Relaxed structures: Cmcm ZrGe2(010) on P63/mmc Ho(10-10)

4 cells of ZrGe2(010) on 3 of Ho(10-10), with [101] along [0001]; the film is strained by +3.7% and +0.6% in the plane and −1.4% along its normal. The learned potential PET-MAD placed the film on the substrate, for up to three pairs of terminations. DFT then relaxed up to 6 Å on each side of the interface, with the rest of the substrate held and the rest of the film rigid, and the same atoms of each slab alone.

The interface (32 Ge, 24 Ho and 16 Zr atoms), relaxed in r2SCAN+rVV10:
72
Lattice="0 5.5438 0 -10.7841 0 0 0 0 38.4" pbc="T T F"
Ho -8.999 4.157 6.726
Ho -5.404 4.157 6.726
Ho -1.81 4.157 6.726
Ho -7.202 1.381 7.85
Ho -3.607 1.381 7.85
Ho -0.012 1.381 7.85
Ho -7.195 4.156 9.825
Ho -3.6 4.156 9.825
Ho -0.006 4.156 9.825
Ho -8.991 1.383 10.918
Ho -5.396 1.383 10.918
Ho -1.802 1.383 10.918
Ho -8.996 4.157 13.046
Ho -5.385 4.156 13.124
Ho -1.824 4.158 13.124
Ho -10.748 1.385 13.914
Ho -7.242 1.386 13.914
Ho -3.604 1.385 14.031
Ho -7.205 4.158 16.141
Ho -0.006 4.16 16.14
Ho -3.606 4.159 16.508
Ho -5.633 1.389 16.774
Ho -1.578 1.386 16.774
Ho -8.998 1.387 16.975
Ge -7.524 2.85 18.957
Ge -10.477 2.852 18.954
Ge -10.477 5.469 18.957
Ge -7.523 5.467 18.954
Ge -2.314 2.844 19.087
Ge -4.904 2.858 19.086
Ge -4.902 5.475 19.088
Ge -2.312 5.462 19.086
Zr -9 1.387 21.044
Zr -6.307 4.162 21.235
Zr -0.909 4.157 21.235
Zr -3.608 1.388 21.292
Ge -6.316 1.389 21.883
Ge -0.901 1.387 21.882
Ge -9.001 4.16 21.873
Ge -3.608 4.16 21.934
Ge -10.349 0.002 23.669
Ge -4.957 0.002 23.669
Ge -7.653 2.774 23.669
Ge -2.261 2.774 23.669
Zr -7.653 0.003 24.364
Zr -2.261 0.003 24.364
Zr -10.349 2.775 24.364
Zr -4.957 2.775 24.364
Ge -9.002 1.384 26.537
Ge -6.304 1.388 26.536
Ge -3.61 1.384 26.537
Ge -0.912 1.388 26.536
Ge -9 4.16 26.536
Ge -6.306 4.155 26.537
Ge -3.608 4.16 26.536
Ge -0.914 4.155 26.537
Zr -10.355 0.001 28.674
Zr -4.963 0.001 28.674
Zr -7.659 2.773 28.674
Zr -2.267 2.773 28.674
Ge -7.656 0.002 29.453
Ge -2.264 0.002 29.453
Ge -10.352 2.774 29.453
Ge -4.96 2.774 29.453
Zr -6.307 1.385 31.474
Zr -0.915 1.385 31.474
Zr -9.003 4.157 31.474
Zr -3.611 4.157 31.474
Ge -9.002 1.384 31.574
Ge -3.61 1.384 31.574
Ge -6.306 4.156 31.574
Ge -0.914 4.156 31.574

The strained slab of Cmcm ZrGe2(010) alone (32 Ge and 16 Zr atoms), relaxed in r2SCAN+rVV10:
48
Lattice="0 5.5438 0 -10.7841 0 0 0 0 25.6" pbc="T T F"
Ge -7.564 2.9 6.54
Ge -2.169 2.9 6.54
Ge -10.443 5.416 6.541
Ge -5.052 5.415 6.541
Ge -10.441 2.903 6.559
Ge -5.052 2.903 6.557
Ge -7.566 5.412 6.558
Ge -2.17 5.412 6.557
Zr -9.003 1.386 8.629
Zr -3.61 1.386 8.625
Zr -6.307 4.158 8.933
Zr -0.914 4.158 8.933
Ge -9.003 4.158 9.208
Ge -3.611 4.158 9.206
Ge -6.306 1.386 9.255
Ge -0.915 1.386 9.256
Ge -10.351 0.001 11.126
Ge -4.959 0.001 11.126
Ge -7.655 2.773 11.126
Ge -2.263 2.773 11.126
Zr -7.655 0.001 11.822
Zr -2.263 0.001 11.822
Zr -10.351 2.773 11.822
Zr -4.959 2.773 11.822
Ge -9.004 1.382 13.994
Ge -6.306 1.386 13.994
Ge -3.612 1.382 13.994
Ge -0.914 1.386 13.994
Ge -9.002 4.158 13.994
Ge -6.308 4.154 13.994
Ge -3.61 4.158 13.994
Ge -0.916 4.154 13.994
Zr -7.661 2.771 16.132
Zr -2.269 2.771 16.132
Zr -10.357 5.543 16.132
Zr -4.965 5.543 16.132
Ge -7.658 0 16.91
Ge -2.266 0 16.91
Ge -10.354 2.772 16.91
Ge -4.962 2.772 16.91
Zr -6.309 1.383 18.931
Zr -0.917 1.383 18.931
Zr -9.005 4.155 18.931
Zr -3.613 4.155 18.931
Ge -9.005 1.382 19.032
Ge -3.612 1.382 19.032
Ge -6.309 4.154 19.032
Ge -0.916 4.154 19.032

The interface (32 Ge, 24 Ho and 16 Zr atoms), relaxed in r2SCAN+rVV10:
72
Lattice="0 5.5438 0 -10.7841 0 0 0 0 40.32" pbc="T T F"
Ho -8.999 4.157 7.423
Ho -5.404 4.157 7.423
Ho -1.81 4.157 7.423
Ho -7.202 1.381 8.546
Ho -3.607 1.381 8.546
Ho -0.012 1.381 8.546
Ho -7.195 4.156 10.522
Ho -3.6 4.156 10.522
Ho -0.006 4.156 10.522
Ho -8.991 1.383 11.615
Ho -5.396 1.383 11.615
Ho -1.802 1.383 11.615
Ho -1.807 4.164 13.748
Ho -8.993 4.153 13.785
Ho -5.406 4.153 13.796
Ho -7.202 1.416 14.636
Ho -3.583 1.373 14.67
Ho -0.027 1.377 14.673
Ho -3.559 4.129 16.938
Ho -0.046 4.144 16.93
Ho -7.215 4.324 16.969
Ho -8.912 1.536 17.549
Ho -5.477 1.514 17.535
Ho -1.828 1.242 17.625
Ge -1.757 3.255 19.378
Ge -4.348 0.015 19.575
Ge -7.153 2.808 19.578
Ge -9.911 5.508 19.574
Zr -7.139 0.076 20.487
Zr -9.854 2.86 20.493
Zr -4.44 2.868 20.482
Zr -1.742 0.082 20.607
Ge -8.488 1.463 22.647
Ge -5.794 1.466 22.643
Ge -3.106 1.484 22.674
Ge -0.394 1.481 22.675
Ge -8.486 4.239 22.65
Ge -5.796 4.239 22.651
Ge -3.108 4.225 22.669
Ge -0.392 4.225 22.673
Zr -9.838 0.082 24.854
Zr -4.446 0.082 24.854
Zr -7.142 2.854 24.854
Zr -1.75 2.854 24.854
Ge -7.141 0.08 25.548
Ge -1.749 0.08 25.548
Ge -9.837 2.851 25.548
Ge -4.445 2.851 25.548
Ge -8.486 1.47 27.272
Ge -3.094 1.47 27.272
Ge -5.79 4.242 27.272
Ge -0.398 4.242 27.272
Zr -5.79 1.47 27.968
Zr -0.398 1.47 27.968
Zr -8.486 4.242 27.968
Zr -3.094 4.242 27.968
Ge -9.832 0.081 30.166
Ge -7.134 0.087 30.166
Ge -4.439 0.081 30.166
Ge -1.742 0.087 30.166
Ge -9.83 2.859 30.166
Ge -7.135 2.853 30.166
Ge -4.438 2.859 30.166
Ge -1.744 2.853 30.166
Zr -8.497 1.468 32.3
Zr -3.105 1.468 32.3
Zr -5.801 4.24 32.3
Zr -0.409 4.24 32.3
Ge -5.8 1.47 32.779
Ge -0.407 1.47 32.779
Ge -8.496 4.242 32.779
Ge -3.104 4.242 32.779

The strained slab of Cmcm ZrGe2(010) alone (32 Ge and 16 Zr atoms), relaxed in r2SCAN+rVV10:
48
Lattice="0 5.5438 0 -10.7841 0 0 0 0 26.88" pbc="T T F"
Ge -9.847 0.098 7.123
Ge -4.46 0.097 7.123
Ge -7.153 2.869 7.126
Ge -1.761 2.87 7.128
Zr -7.153 0.097 7.703
Zr -1.761 0.098 7.707
Zr -9.847 2.871 7.705
Zr -4.46 2.868 7.705
Ge -8.499 1.484 9.869
Ge -5.802 1.482 9.865
Ge -3.106 1.484 9.869
Ge -0.411 1.483 9.865
Ge -8.5 4.256 9.865
Ge -5.803 4.256 9.869
Ge -3.106 4.254 9.865
Ge -0.411 4.256 9.869
Zr -9.848 0.098 12.047
Zr -4.456 0.098 12.047
Zr -7.152 2.87 12.047
Zr -1.76 2.87 12.047
Ge -7.151 0.095 12.741
Ge -1.759 0.095 12.741
Ge -9.847 2.867 12.741
Ge -4.455 2.867 12.741
Ge -8.496 1.485 14.465
Ge -3.104 1.485 14.465
Ge -5.8 4.257 14.465
Ge -0.408 4.257 14.465
Zr -5.801 1.485 15.161
Zr -0.408 1.485 15.161
Zr -8.496 4.257 15.161
Zr -3.104 4.257 15.161
Ge -9.842 0.096 17.359
Ge -7.144 0.102 17.359
Ge -4.449 0.096 17.359
Ge -1.752 0.102 17.359
Ge -9.84 2.874 17.359
Ge -7.145 2.868 17.359
Ge -4.448 2.874 17.359
Ge -1.754 2.868 17.359
Zr -8.507 1.484 19.493
Zr -3.115 1.484 19.493
Zr -5.811 4.256 19.493
Zr -0.419 4.256 19.493
Ge -5.81 1.485 19.972
Ge -0.417 1.485 19.972
Ge -8.506 4.257 19.972
Ge -3.114 4.257 19.972

The interface (32 Ge, 24 Ho and 16 Zr atoms), relaxed in r2SCAN+rVV10:
72
Lattice="0 5.5438 0 -10.7841 0 0 0 0 40.32" pbc="T T F"
Ho -8.999 4.157 7.371
Ho -5.404 4.157 7.371
Ho -1.81 4.157 7.371
Ho -7.202 1.381 8.495
Ho -3.607 1.381 8.495
Ho -0.012 1.381 8.495
Ho -7.195 4.156 10.47
Ho -3.6 4.156 10.47
Ho -0.006 4.156 10.47
Ho -8.991 1.383 11.563
Ho -5.396 1.383 11.563
Ho -1.802 1.383 11.563
Ho -8.992 4.14 13.639
Ho -5.347 4.124 13.707
Ho -1.861 4.123 13.693
Ho -7.159 1.364 14.593
Ho -0.053 1.358 14.589
Ho -3.6 1.339 14.892
Ho -7.148 4.134 16.641
Ho -0.076 4.124 16.626
Ho -3.596 4.078 17.199
Ho -9.001 1.485 17.308
Ho -5.669 1.329 17.84
Ho -1.549 1.298 17.856
Ge -9.031 3.874 19.005
Ge -3.657 3.728 20.142
Zr -6.405 3.777 20.112
Zr -0.906 3.849 20.106
Zr -9.039 0.869 20.275
Zr -3.642 0.958 20.294
Ge -6.369 0.978 20.743
Ge -0.925 1.075 20.764
Ge -7.798 2.499 22.263
Ge -10.348 5.07 22.323
Ge -2.394 2.511 22.383
Ge -4.95 5.086 22.385
Zr -7.665 5.231 23.149
Zr -10.451 2.346 23.159
Zr -5.078 2.358 23.15
Zr -2.264 5.231 23.152
Ge -9.067 1.019 25.313
Ge -6.369 1.023 25.312
Ge -3.675 1.019 25.313
Ge -0.977 1.023 25.312
Ge -9.065 3.795 25.312
Ge -6.371 3.791 25.313
Ge -3.673 3.795 25.312
Ge -0.979 3.791 25.313
Zr -7.721 2.409 27.484
Zr -2.329 2.409 27.484
Zr -10.418 5.181 27.484
Zr -5.025 5.181 27.484
Ge -10.416 2.406 28.178
Ge -5.024 2.406 28.178
Ge -7.721 5.178 28.178
Ge -2.329 5.178 28.178
Ge -9.071 1.019 30.042
Ge -3.679 1.019 30.042
Ge -6.374 3.791 30.042
Ge -0.983 3.791 30.042
Zr -6.373 1.02 30.455
Zr -0.981 1.02 30.455
Zr -9.069 3.792 30.455
Zr -3.677 3.792 30.455
Ge -10.411 2.404 32.731
Ge -7.718 2.413 32.728
Ge -5.019 2.404 32.731
Ge -2.325 2.413 32.728
Ge -10.414 5.185 32.728
Ge -7.715 5.176 32.731
Ge -5.021 5.185 32.728
Ge -2.323 5.176 32.731

The strained slab of Cmcm ZrGe2(010) alone (32 Ge and 16 Zr atoms), relaxed in r2SCAN+rVV10:
48
Lattice="0 5.5438 0 -10.7841 0 0 0 0 25.6" pbc="T T F"
Ge -9.096 3.729 6.011
Ge -3.704 3.729 6.011
Zr -9.095 0.956 6.549
Zr -3.703 0.956 6.549
Zr -6.399 3.727 6.576
Zr -1.008 3.727 6.576
Ge -6.399 0.955 6.964
Ge -1.007 0.955 6.964
Ge -7.82 2.411 8.638
Ge -2.428 2.411 8.638
Ge -10.366 5.042 8.636
Ge -4.974 5.042 8.636
Zr -10.495 2.284 9.477
Zr -5.102 2.284 9.477
Zr -7.694 5.17 9.477
Zr -2.302 5.171 9.477
Ge -9.094 0.952 11.632
Ge -6.396 0.956 11.632
Ge -3.702 0.952 11.632
Ge -1.004 0.956 11.632
Ge -9.092 3.728 11.632
Ge -6.398 3.724 11.632
Ge -3.7 3.728 11.632
Ge -1.006 3.724 11.632
Zr -7.748 2.342 13.804
Zr -2.356 2.342 13.804
Zr -10.444 5.113 13.804
Zr -5.052 5.113 13.804
Ge -10.444 2.339 14.498
Ge -5.051 2.339 14.498
Ge -7.747 5.111 14.498
Ge -2.356 5.111 14.498
Ge -9.098 0.952 16.362
Ge -3.705 0.952 16.362
Ge -6.402 3.724 16.362
Ge -1.01 3.724 16.362
Zr -6.4 0.953 16.775
Zr -1.008 0.953 16.775
Zr -9.096 3.724 16.775
Zr -3.704 3.724 16.775
Ge -7.745 2.346 19.047
Ge -2.353 2.346 19.047
Ge -10.441 5.118 19.047
Ge -5.048 5.118 19.047
Ge -10.438 2.337 19.051
Ge -5.046 2.337 19.051
Ge -7.742 5.109 19.051
Ge -2.35 5.109 19.051
